Relaxed surfaces of TaFe4P2 (P42/mnm)

Miller indices refer to the conventional cell with roughly a = 6.8 Å, c = 3.6 Å. A slab's termination, or an adsorbate's site, needn't be the most stable one. Unless it was free, the lattice is the bulk crystal's, which may come from another functional.

A (211) slab (40 Fe, 20 P and 10 Ta atoms, net moment 94.8 μB), relaxed in r2SCAN:
70
Lattice="7.7068 0 0 -3.4474 9.3468 0 0 0 25.8367" pbc="T T F"
P -2.372 8.405 7.192
Fe -1.911 6.177 7.465
P 4.979 4.081 7.808
P 1.365 7.321 7.876
Fe 3.148 8.682 7.865
Fe -0.538 3.876 7.966
Fe 4.205 0.221 8.249
Fe 5.901 1.953 8.394
Fe 3.456 2.579 8.387
Ta 1.113 1.057 8.599
Ta 3.151 5.661 8.567
P 1.522 3.6 8.792
Fe -0.762 7.752 8.765
Fe 0.483 5.647 9.108
Fe 4.539 7.796 9.562
Fe -1.827 5.526 9.766
P 6.788 0.455 9.948
P 2.945 0.103 10.253
Fe 4.765 1.343 10.432
Fe 4.447 3.75 10.351
Fe 2.413 2.331 10.647
Ta 1.683 7.774 10.56
Ta -0.404 3.05 10.717
Fe 2.008 4.74 10.83
P 3.9 6.009 10.901
Fe 0.944 0.472 11.246
P -0.066 5.621 11.303
Fe -1.238 7.575 11.284
Fe 6.29 0.696 12.154
Fe 4.119 7.837 12.184
P 5.136 2.653 12.279
P 1.274 2.27 12.64
Fe 3.123 3.543 12.738
Fe 2.619 6.07 12.805
Ta 3.398 0.584 12.918
Ta 5.527 5.257 12.918
Fe 0.728 4.443 13.032
Fe 0.224 6.971 13.099
P 2.074 8.244 13.196
P -1.788 7.861 13.558
Fe 0.506 0.471 13.683
Fe -0.771 2.677 13.652
P 3.413 4.893 14.533
Fe 5.851 0.695 14.59
Fe 4.586 2.939 14.552
P -0.552 4.505 14.935
Fe 1.34 5.774 15.007
Ta 3.752 7.463 15.12
Fe 0.935 8.182 15.189
Ta 1.665 2.74 15.277
Fe -1.417 9.171 15.404
Fe -1.099 6.764 15.485
P 3.85 1.065 15.584
P 0.008 0.713 15.889
Fe 5.175 4.988 16.07
Fe 6.515 2.718 16.275
Fe 2.865 4.867 16.729
P 1.826 6.914 17.044
Fe 4.109 2.762 17.072
Ta 5.682 0.11 17.237
Ta 0.196 4.853 17.27
Fe -0.108 7.935 17.449
Fe -2.553 8.561 17.443
Fe 2.59 0.946 17.588
Fe 3.886 6.637 17.871
Fe 0.2 1.832 17.972
P 1.983 3.193 17.961
P -1.631 6.433 18.029
Fe 5.259 4.337 18.372
P 5.72 2.109 18.644

A (221) slab (48 Fe, 24 P and 12 Ta atoms, net moment 112 μB), relaxed in r2SCAN with the first 30 atoms held:
84
Lattice="9.6032 0 0 4.8016 8.7288 0 0 0 26.6345" pbc="T T F"
P 9.603 8.005 11.165
Ta 9.603 3.446 11.46
P 4.802 7.616 11.755
Fe 1.188 0.788 12.182
Fe 8.415 0.788 12.182
Fe 2.736 2.793 12.452
Fe 6.867 2.793 12.452
Ta 4.802 4.968 12.462
P 7.556 4.968 12.462
P 11.651 4.968 12.462
Fe 6.867 7.144 12.472
Fe 12.34 7.144 12.472
Fe 3.613 0.419 12.743
Fe 5.99 0.419 12.743
P 4.802 2.32 13.17
Ta 9.603 6.49 13.465
P 9.603 1.931 13.76
Fe 8.415 3.832 14.187
Fe 10.791 3.832 14.187
Fe 2.065 1.459 14.477
Fe 7.538 1.459 14.477
Fe 6.867 5.836 14.457
Fe 12.34 5.836 14.457
Ta 4.802 8.012 14.467
P 7.556 8.012 14.467
P 11.651 8.012 14.467
Fe 3.613 3.463 14.748
Fe 5.99 3.463 14.748
P 4.802 5.364 15.175
Ta 4.802 0.805 15.47
P 4.802 1.672 7.772
Ta 4.802 6.201 7.895
Fe 3.58 3.656 8.125
Fe 6.023 3.656 8.125
P 6.656 7.945 8.165
P 12.551 7.945 8.165
Fe 7.412 5.791 8.28
Fe 11.794 5.791 8.28
Fe 2.672 1.276 8.449
Fe 6.931 1.276 8.449
P 9.603 5.446 8.429
Ta 9.603 8.014 8.688
Fe 8.389 3.488 8.795
Fe 10.817 3.488 8.795
Ta 9.603 0.489 9.543
P 4.802 4.659 9.852
Fe 6.047 6.624 10.168
Fe 13.16 6.624 10.168
P 1.973 2.03 10.434
P 7.63 2.03 10.434
Fe 7.537 8.545 10.366
Fe 11.669 8.545 10.366
Ta 4.802 2.003 10.504
Fe 2.771 4.155 10.477
Fe 6.832 4.155 10.477
Fe 8.427 6.008 10.579
Fe 10.779 6.008 10.579
P 9.603 5.039 15.711
Fe 2 0.101 16.435
Fe 7.603 0.101 16.435
Ta 9.603 2.276 16.443
Fe 8.422 7 16.363
Fe 10.784 7 16.363
P 2.789 2.238 16.478
P 6.814 2.238 16.478
Fe 7.557 4.452 16.537
Fe 11.649 4.452 16.537
Fe 3.579 6.386 16.797
Fe 6.024 6.386 16.797
P 4.802 8.265 17.202
Ta 4.802 3.743 17.35
Fe 3.618 0.831 18.082
Fe 5.985 0.831 18.082
Ta 9.603 5.038 18.203
Fe 2.137 3.034 18.491
Fe 7.466 3.034 18.491
P 9.603 7.608 18.514
Fe 1.26 0.794 18.643
Fe 8.344 0.794 18.643
Fe 7.385 7.234 18.587
Fe 11.822 7.234 18.587
P 2.987 5.078 18.655
P 6.617 5.078 18.655
P 9.603 2.711 19.192

A (110) slab (24 Fe, 12 P and 6 Ta atoms, net moment 55.1 μB), relaxed in r2SCAN with the first 14 atoms held:
42
Lattice="3.6447 0 0 0 9.6032 0 0 0 28.1164" pbc="T T F"
Ta 0 0 12.252
P 1.822 2.048 12.252
Ta 1.822 4.802 12.252
P 1.822 7.556 12.252
Fe 0 2.736 13.44
Fe 0 6.867 13.44
Fe 1.822 1.188 14.317
P 0 4.802 14.299
Fe 1.822 8.415 14.317
P 0 0 15.006
Fe 1.822 3.613 14.988
Fe 1.822 5.99 14.988
Fe 0 2.065 15.865
Fe 0 7.538 15.865
P 1.822 2.876 7.174
P 1.822 6.727 7.174
Ta 0 4.802 7.678
Ta 1.822 0 7.783
Fe 0 2.004 8.384
Fe 0 7.599 8.384
Fe 1.822 3.571 9.436
Fe 1.822 6.032 9.436
P 0 0 9.546
Fe 1.822 1.216 10.188
P 0 4.802 10.224
Fe 1.822 8.387 10.188
Fe 0 2.712 11.017
Fe 0 6.891 11.017
Ta 1.822 0 17.032
P 1.822 2.768 17.08
Ta 0 4.802 17.131
P 1.822 6.836 17.08
Fe 0 2.058 18.228
Fe 0 7.545 18.228
P 0 0 19.183
Fe 1.822 3.623 19.178
Fe 1.822 5.98 19.178
Fe 1.822 1.237 19.731
Fe 1.822 8.366 19.731
P 0 4.802 19.937
Fe 0 2.576 20.61
Fe 0 7.027 20.61

A (201) slab (40 Fe, 20 P and 10 Ta atoms, net moment 96.2 μB), relaxed in r2SCAN:
70
Lattice="6.7905 0 0 0 9.9623 0 0 0 26.9867" pbc="T T F"
P 2.286 6.071 7.172
Fe 2.147 3.801 7.491
Fe 2.788 1.222 7.782
P 4.673 0.087 8.114
Fe 4.754 2.556 8.222
Fe 4.09 4.954 8.17
P 0.822 2.115 8.361
Ta 3.371 7.935 8.358
Fe 0.681 7.025 8.528
Fe 1.242 9.712 8.875
P 5.399 6.418 9.197
Ta 6.697 4.181 9.41
Fe 6.111 1.069 9.617
Fe 5.79 8.614 9.558
Fe 2.766 3.116 9.667
Fe 2.241 5.693 9.704
P 1.932 7.965 10.347
Ta 3.502 0.299 10.576
P 4.799 2.652 10.597
Fe 4.407 4.936 10.754
Fe 4.083 7.384 10.88
Fe 1.119 2.01 10.967
Fe 0.619 9.533 11.256
P 1.509 4.288 11.39
Ta 6.781 6.621 11.606
P 5.368 8.967 11.877
Fe 6.154 3.798 12.026
Fe 5.728 1.257 12.12
Fe 2.739 5.939 12.345
Fe 2.316 8.417 12.521
P 1.973 0.702 12.664
Ta 3.38 2.968 12.775
P 4.81 5.373 13.02
Fe 4.042 0.102 13.424
Fe 4.498 7.575 13.373
Fe 0.647 2.289 13.562
Fe 1.102 4.778 13.614
P 1.415 6.981 13.967
Ta 6.775 9.386 14.212
P 5.369 1.69 14.323
Fe 5.711 3.937 14.466
Fe 6.135 6.415 14.642
Fe 2.332 1.134 14.867
Fe 2.759 8.556 14.96
P 1.973 3.386 15.11
Ta 3.386 5.733 15.381
P 4.904 8.065 15.597
Fe 4.014 2.82 15.731
Fe 4.514 0.381 16.02
Fe 0.688 4.969 16.107
Fe 1.012 7.417 16.233
Ta 0.106 2.093 16.41
P 1.404 9.702 16.39
P 5.327 4.389 16.64
Fe 5.636 6.66 17.283
Fe 6.161 9.237 17.32
Fe 2.716 1.322 17.37
Fe 2.395 3.74 17.428
Ta 3.301 8.172 17.577
P 2.004 5.936 17.79
Fe 4.637 2.642 18.111
Fe 4.076 5.329 18.459
P 4.218 0.276 18.626
Ta 6.766 4.419 18.629
Fe 0.695 7.4 18.817
Fe 1.359 9.798 18.764
P 1.278 2.304 18.873
Fe 6.183 1.169 19.205
Fe 5.542 8.553 19.496
P 5.682 6.282 19.815
